Relaxed structures from a DFT study of SiMe4 adsorbed on β-Si3N4(0001) with 6.0 NH2 and 6.0 NH per nm²

They can include metastable forms and reference structures, such as a clean host or a free molecule. Learned potentials proposed many of the starting structures, and made any amorphous part.

A slab (C4H57N69Si46), relaxed in r2SCAN+rVV10 with the first 60 atoms held:
176
Lattice="13.1581 0 0 -6.5791 11.3953 0 0 0 30" pbc="T T F"
H 10.907 0.976 5
H 6.859 1.361 5
H 1.971 1.461 5
H 4.328 4.775 5
H 0.28 5.159 5
H 8.55 5.26 5
H -2.251 8.573 5
H 6.859 8.957 5
H 1.971 9.058 5
H 4.546 1.866 5.36
H -0.657 2.727 5.36
H 9.268 3.005 5.359
H -2.033 5.664 5.36
H 5.922 6.525 5.36
H 2.689 6.803 5.359
H 4.546 9.463 5.36
H -0.657 10.323 5.36
H -3.89 10.602 5.359
N 8.772 0 6.197
Si 10.487 0.212 6.197
Si 7.731 1.379 6.197
Si 1.52 2.207 6.197
N -0.203 2.392 6.197
N 4.609 2.426 6.197
N 8.752 2.779 6.197
N 2.193 3.798 6.197
Si 3.908 4.011 6.197
Si 1.152 5.177 6.197
Si 8.099 6.006 6.197
N -1.97 6.225 6.197
N 6.376 6.191 6.197
N 2.173 6.577 6.197
N -4.386 7.597 6.197
Si -2.672 7.809 6.197
Si 7.731 8.975 6.197
Si 1.52 9.804 6.197
N -0.203 9.989 6.197
N 4.609 10.023 6.197
N -4.406 10.375 6.197
N 4.386 0 7.649
N 10.985 1.02 7.649
N 1.97 1.372 7.649
N 6.782 1.406 7.649
Si 5.059 1.591 7.649
Si -1.152 2.42 7.649
Si 9.251 3.586 7.649
N -2.193 3.799 7.649
N 4.406 4.818 7.649
N 0.203 5.205 7.649
N 8.549 5.171 7.649
Si -1.52 5.389 7.649
Si 5.427 6.218 7.649
Si 2.672 7.384 7.649
N 4.386 7.597 7.649
N -2.173 8.617 7.649
N 1.97 8.969 7.649
N 6.782 9.003 7.649
Si 5.059 9.188 7.649
Si -1.152 10.017 7.649
Si -3.908 11.183 7.649
N 8.772 0 9.132
Si 10.493 0.2 9.102
Si 7.738 1.39 9.101
Si 1.506 2.208 9.102
N -0.219 2.391 9.095
N 4.617 2.413 9.095
N 8.76 2.792 9.094
N 2.193 3.798 9.132
Si 3.914 3.999 9.103
Si 1.159 5.189 9.102
Si 8.085 6.006 9.102
N -1.962 6.211 9.095
N 6.36 6.19 9.095
N 2.181 6.591 9.095
N -4.386 7.597 9.132
Si -2.665 7.797 9.101
Si 7.738 8.987 9.103
Si 1.506 9.804 9.103
N -0.219 9.989 9.095
N 4.618 10.01 9.095
N -4.399 10.389 9.095
N 4.386 0 10.648
N 10.99 1.002 10.557
N 1.95 1.376 10.556
N 6.795 1.422 10.556
Si 5.075 1.587 10.556
Si -1.164 2.408 10.556
Si 9.247 3.603 10.555
N -2.193 3.798 10.646
N 4.412 4.8 10.559
N 0.217 5.219 10.557
N 8.53 5.175 10.557
Si -1.503 5.385 10.555
Si 5.416 6.207 10.558
Si 2.667 7.4 10.558
N 4.386 7.597 10.649
N -2.167 8.598 10.556
N 1.951 8.973 10.558
N 6.795 9.018 10.559
Si 5.075 9.184 10.558
Si -1.163 10.005 10.555
Si -3.912 11.199 10.555
N -0.16 2.422 11.938
N 4.558 2.449 11.937
N 8.757 2.726 11.937
N -2.018 6.247 11.937
N 6.422 6.22 11.94
N 2.176 6.522 11.94
N -0.158 10.022 11.937
N 4.561 10.048 11.94
N -4.4 10.32 11.937
Si 10.477 0.226 12.021
Si 7.726 1.365 12.017
Si 1.534 2.21 12.018
Si 3.897 4.024 12.022
Si 1.145 5.161 12.021
Si 8.116 6.008 12.021
Si -2.681 7.82 12.017
Si 7.725 8.96 12.022
Si 1.537 9.807 12.021
N 8.771 0.001 12.184
N 2.193 3.798 12.184
N -4.385 7.597 12.184
H 4.138 1.813 12.614
H 9.513 2.681 12.619
H -0.499 3.1 12.62
H -2.436 5.615 12.619
H 2.931 6.479 12.624
H 6.082 6.896 12.624
H 4.146 9.416 12.624
H -3.639 10.273 12.613
H -0.498 10.705 12.613
N 10.916 1.128 13.429
N 6.723 1.308 13.424
N 2.087 1.37 13.425
N 4.34 4.919 13.433
N 0.144 5.092 13.429
N 8.677 5.176 13.429
N -2.229 8.719 13.423
N 6.728 8.896 13.432
N 2.091 8.975 13.432
H 1.755 0.424 13.549
H 6.07 2.07 13.548
H -1.244 8.904 13.547
H 11.896 1.334 13.561
H 8.365 4.224 13.562
H 5.321 5.126 13.559
H -0.525 5.837 13.561
H 1.78 8.022 13.556
H 6.058 9.642 13.557
H 10.488 0.8 14.283
H 7.218 1.108 14.282
H 2.013 1.899 14.282
H 3.926 4.574 14.288
H 0.642 4.885 14.283
H 8.608 5.711 14.283
H -2.651 8.39 14.281
H 7.234 8.712 14.288
H 1.995 9.506 14.287
H 4.331 1.782 15.092
H -3.692 10.451 15.079
H -0.6 10.561 15.053
C -0.648 10.483 16.141
C 4.43 1.756 16.18
C -3.708 10.519 16.169
H 5.357 2.269 16.45
H -0.661 9.423 16.407
H -4.614 11.055 16.463
H 3.601 2.326 16.608
H -3.782 9.503 16.568
H 0.27 10.915 16.552
Si -2.162 11.378 16.788
C -2.145 11.358 18.662
H -2.138 10.336 19.048
H 3.553 0.463 19.073
H 5.316 0.471 19.058

A slab (C4H57N69Si46), relaxed in r2SCAN+rVV10 with the first 60 atoms held:
176
Lattice="13.1581 0 0 -6.5791 11.3953 0 0 0 30" pbc="T T F"
H 10.907 0.976 5
H 6.859 1.361 5
H 1.971 1.461 5
H 4.328 4.775 5
H 0.28 5.159 5
H 8.55 5.26 5
H -2.251 8.573 5
H 6.859 8.957 5
H 1.971 9.058 5
H 4.546 1.866 5.36
H -0.657 2.727 5.36
H 9.268 3.005 5.359
H -2.033 5.664 5.36
H 5.922 6.525 5.36
H 2.689 6.803 5.359
H 4.546 9.463 5.36
H -0.657 10.323 5.36
H -3.89 10.602 5.359
N 8.772 0 6.197
Si 10.487 0.212 6.197
Si 7.731 1.379 6.197
Si 1.52 2.207 6.197
N -0.203 2.392 6.197
N 4.609 2.426 6.197
N 8.752 2.779 6.197
N 2.193 3.798 6.197
Si 3.908 4.011 6.197
Si 1.152 5.177 6.197
Si 8.099 6.006 6.197
N -1.97 6.225 6.197
N 6.376 6.191 6.197
N 2.173 6.577 6.197
N -4.386 7.597 6.197
Si -2.672 7.809 6.197
Si 7.731 8.975 6.197
Si 1.52 9.804 6.197
N -0.203 9.989 6.197
N 4.609 10.023 6.197
N -4.406 10.375 6.197
N 4.386 0 7.649
N 10.985 1.02 7.649
N 1.97 1.372 7.649
N 6.782 1.406 7.649
Si 5.059 1.591 7.649
Si -1.152 2.42 7.649
Si 9.251 3.586 7.649
N -2.193 3.799 7.649
N 4.406 4.818 7.649
N 0.203 5.205 7.649
N 8.549 5.171 7.649
Si -1.52 5.389 7.649
Si 5.427 6.218 7.649
Si 2.672 7.384 7.649
N 4.386 7.597 7.649
N -2.173 8.617 7.649
N 1.97 8.969 7.649
N 6.782 9.003 7.649
Si 5.059 9.188 7.649
Si -1.152 10.017 7.649
Si -3.908 11.183 7.649
N 8.772 0 9.133
Si 10.493 0.2 9.102
Si 7.738 1.39 9.103
Si 1.506 2.208 9.102
N -0.219 2.392 9.094
N 4.618 2.413 9.096
N 8.759 2.792 9.095
N 2.193 3.798 9.132
Si 3.915 3.999 9.103
Si 1.159 5.188 9.102
Si 8.085 6.006 9.102
N -1.962 6.211 9.095
N 6.36 6.19 9.095
N 2.181 6.59 9.094
N -4.386 7.597 9.132
Si -2.665 7.797 9.102
Si 7.737 8.988 9.102
Si 1.506 9.805 9.102
N -0.219 9.989 9.095
N 4.617 10.01 9.095
N -4.399 10.389 9.095
N 4.385 0.001 10.648
N 10.991 1.002 10.556
N 1.952 1.376 10.557
N 6.795 1.419 10.558
Si 5.076 1.587 10.557
Si -1.163 2.409 10.555
Si 9.245 3.601 10.556
N -2.194 3.798 10.648
N 4.412 4.8 10.557
N 0.216 5.218 10.556
N 8.531 5.175 10.556
Si -1.504 5.385 10.556
Si 5.416 6.207 10.557
Si 2.668 7.399 10.555
N -2.167 8.599 10.556
N 1.951 8.972 10.556
N 6.794 9.018 10.557
Si 5.074 9.185 10.558
Si -1.165 10.007 10.555
Si -3.913 11.198 10.557
N 4.386 7.598 10.65
N -0.154 2.428 11.934
N 4.565 2.452 11.941
N 8.752 2.725 11.938
N 6.423 6.219 11.939
N -2.016 6.25 11.939
N 2.18 6.516 11.935
N -0.16 10.023 11.936
N 4.557 10.05 11.941
N -4.404 10.32 11.938
Si 10.475 0.231 12.021
Si 7.722 1.363 12.024
Si 1.539 2.208 12.02
Si 3.9 4.025 12.021
Si 1.146 5.158 12.018
Si 8.117 6.007 12.02
Si -2.68 7.824 12.019
Si 7.726 8.957 12.018
Si 1.533 9.806 12.018
N 8.771 -0.001 12.192
N 2.196 3.797 12.185
N -4.384 7.596 12.184
H 4.151 1.819 12.624
H 9.511 2.679 12.618
H -0.49 3.112 12.612
H -2.435 5.618 12.62
H 2.942 6.463 12.611
H 6.085 6.898 12.62
H 4.119 9.417 12.611
H -3.648 10.278 12.621
H -0.499 10.702 12.617
N 10.926 1.152 13.409
N 6.726 1.292 13.434
N 2.092 1.373 13.429
N 4.337 4.932 13.426
N 0.145 5.092 13.426
N 8.678 5.175 13.428
N -2.239 8.726 13.427
N 6.714 8.886 13.417
N 2.084 8.95 13.414
H 11.902 1.383 13.52
H 1.788 7.988 13.497
H 6.031 9.622 13.522
H 1.775 0.424 13.562
H 6.061 2.038 13.579
H 8.365 4.224 13.562
H 5.315 5.144 13.564
H -0.524 5.837 13.556
H -1.26 8.933 13.559
H 10.504 0.876 14.283
H 7.219 1.061 14.286
H 2.024 1.908 14.284
H 3.899 4.624 14.283
H 0.64 4.882 14.281
H 8.613 5.711 14.282
H -2.67 8.404 14.282
H 7.198 8.705 14.286
H 1.971 9.445 14.287
H 4.283 8.305 14.977
H 2.688 11.047 15.347
H 5.863 11.06 15.282
C 4.294 8.241 16.068
H 3.41 7.673 16.371
H 5.173 7.657 16.355
C 2.773 10.894 16.427
C 5.84 10.885 16.36
H 6.755 10.348 16.628
H 1.87 10.373 16.757
H 9.353 0.484 16.901
H 12.455 0.465 16.853
Si 4.319 9.923 16.883
C 4.347 9.71 18.745
H 3.472 9.157 19.094
H 5.234 9.159 19.065
H 4.355 10.675 19.257

A slab (C4H57N69Si46), relaxed in r2SCAN+rVV10 with the first 60 atoms held:
176
Lattice="13.1581 0 0 -6.5791 11.3953 0 0 0 30" pbc="T T F"
H 10.907 0.976 5
H 6.859 1.361 5
H 1.971 1.461 5
H 4.328 4.775 5
H 0.28 5.159 5
H 8.55 5.26 5
H -2.251 8.573 5
H 6.859 8.957 5
H 1.971 9.058 5
H 4.546 1.866 5.36
H -0.657 2.727 5.36
H 9.268 3.005 5.359
H -2.033 5.664 5.36
H 5.922 6.525 5.36
H 2.689 6.803 5.359
H 4.546 9.463 5.36
H -0.657 10.323 5.36
H -3.89 10.602 5.359
N 8.772 0 6.197
Si 10.487 0.212 6.197
Si 7.731 1.379 6.197
Si 1.52 2.207 6.197
N -0.203 2.392 6.197
N 4.609 2.426 6.197
N 8.752 2.779 6.197
N 2.193 3.798 6.197
Si 3.908 4.011 6.197
Si 1.152 5.177 6.197
Si 8.099 6.006 6.197
N -1.97 6.225 6.197
N 6.376 6.191 6.197
N 2.173 6.577 6.197
N -4.386 7.597 6.197
Si -2.672 7.809 6.197
Si 7.731 8.975 6.197
Si 1.52 9.804 6.197
N -0.203 9.989 6.197
N 4.609 10.023 6.197
N -4.406 10.375 6.197
N 4.386 0 7.649
N 10.985 1.02 7.649
N 1.97 1.372 7.649
N 6.782 1.406 7.649
Si 5.059 1.591 7.649
Si -1.152 2.42 7.649
Si 9.251 3.586 7.649
N -2.193 3.799 7.649
N 4.406 4.818 7.649
N 0.203 5.205 7.649
N 8.549 5.171 7.649
Si -1.52 5.389 7.649
Si 5.427 6.218 7.649
Si 2.672 7.384 7.649
N 4.386 7.597 7.649
N -2.173 8.617 7.649
N 1.97 8.969 7.649
N 6.782 9.003 7.649
Si 5.059 9.188 7.649
Si -1.152 10.017 7.649
Si -3.908 11.183 7.649
N 8.772 0 9.133
Si 10.493 0.201 9.103
Si 7.738 1.391 9.102
Si 1.506 2.207 9.103
N -0.219 2.391 9.096
N 4.617 2.413 9.094
N 8.76 2.792 9.094
N 2.193 3.798 9.132
Si 3.914 3.998 9.102
Si 1.159 5.188 9.102
Si 8.085 6.006 9.102
N -1.962 6.212 9.095
N 6.36 6.19 9.095
N 2.181 6.59 9.094
N -4.386 7.597 9.132
Si -2.664 7.798 9.102
Si 7.738 8.987 9.102
Si 1.506 9.804 9.101
N -0.219 9.989 9.095
N 4.617 10.011 9.095
N -4.398 10.389 9.095
N 10.989 1.003 10.559
N 1.951 1.375 10.557
N 6.795 1.422 10.556
Si 5.074 1.586 10.555
Si -1.163 2.408 10.558
Si 9.248 3.602 10.555
N -2.192 3.799 10.648
N 4.411 4.801 10.556
N 0.215 5.218 10.557
N 8.531 5.174 10.556
Si -1.504 5.386 10.557
Si 5.416 6.207 10.556
Si 2.668 7.399 10.554
N 4.387 7.598 10.648
N -2.166 8.599 10.558
N 1.952 8.972 10.554
N 6.795 9.016 10.556
Si 5.075 9.185 10.556
Si -1.161 10.004 10.559
Si -3.912 11.197 10.557
N -2.192 11.394 10.65
N -0.158 2.417 11.94
N 4.553 2.45 11.934
N 8.76 2.723 11.937
N 6.421 6.218 11.938
N -2.019 6.25 11.938
N 2.181 6.514 11.932
N -0.153 10.018 11.943
N 4.563 10.05 11.938
N -4.405 10.32 11.939
Si 10.478 0.228 12.024
Si 7.725 1.366 12.018
Si 1.536 2.206 12.021
Si 3.894 4.025 12.017
Si 1.143 5.159 12.02
Si 8.115 6.006 12.02
Si -2.684 7.823 12.019
Si 7.722 8.959 12.02
Si 1.544 9.804 12.019
N 8.771 0.001 12.193
N 2.191 3.796 12.185
N 8.77 7.595 12.184
H 4.124 1.817 12.61
H 9.517 2.677 12.618
H -0.499 3.092 12.625
H -2.433 5.617 12.622
H 2.942 6.462 12.609
H 6.083 6.897 12.62
H 4.141 9.416 12.616
H -3.648 10.273 12.621
H -0.482 10.713 12.613
N 10.913 1.127 13.434
N 6.707 1.316 13.413
N 2.104 1.375 13.427
N 4.337 4.925 13.426
N 0.144 5.097 13.429
N 8.676 5.173 13.427
N -2.241 8.732 13.421
N 2.125 8.949 13.4
N 6.72 8.888 13.427
H 6.017 2.05 13.492
H 1.839 7.987 13.509
H -1.26 8.95 13.53
H 1.797 0.422 13.565
H 11.892 1.331 13.578
H 8.366 4.221 13.559
H 5.317 5.131 13.556
H -0.521 5.846 13.561
H 6.051 9.633 13.56
H 10.469 0.816 14.287
H 7.187 1.169 14.289
H 2.055 1.909 14.282
H 3.909 4.599 14.281
H 0.641 4.891 14.284
H 8.61 5.707 14.283
H -2.645 8.404 14.287
H 7.216 8.678 14.282
H 2.105 9.448 14.276
H -1.449 11.062 15.102
H 1.725 11.18 15.223
H 0.151 8.365 15.277
C -1.423 11.1 16.193
C 1.652 11.149 16.313
C 0.148 8.469 16.364
H 5.115 0.759 16.483
H -2.335 10.623 16.564
H 8.25 0.787 16.672
H -0.72 7.927 16.749
H 1.043 7.967 16.743
H 2.553 10.656 16.69
Si 0.096 10.266 16.895
C 0.047 10.345 18.766
H 0.026 11.379 19.12
H -0.842 9.844 19.158
H 0.92 9.862 19.21
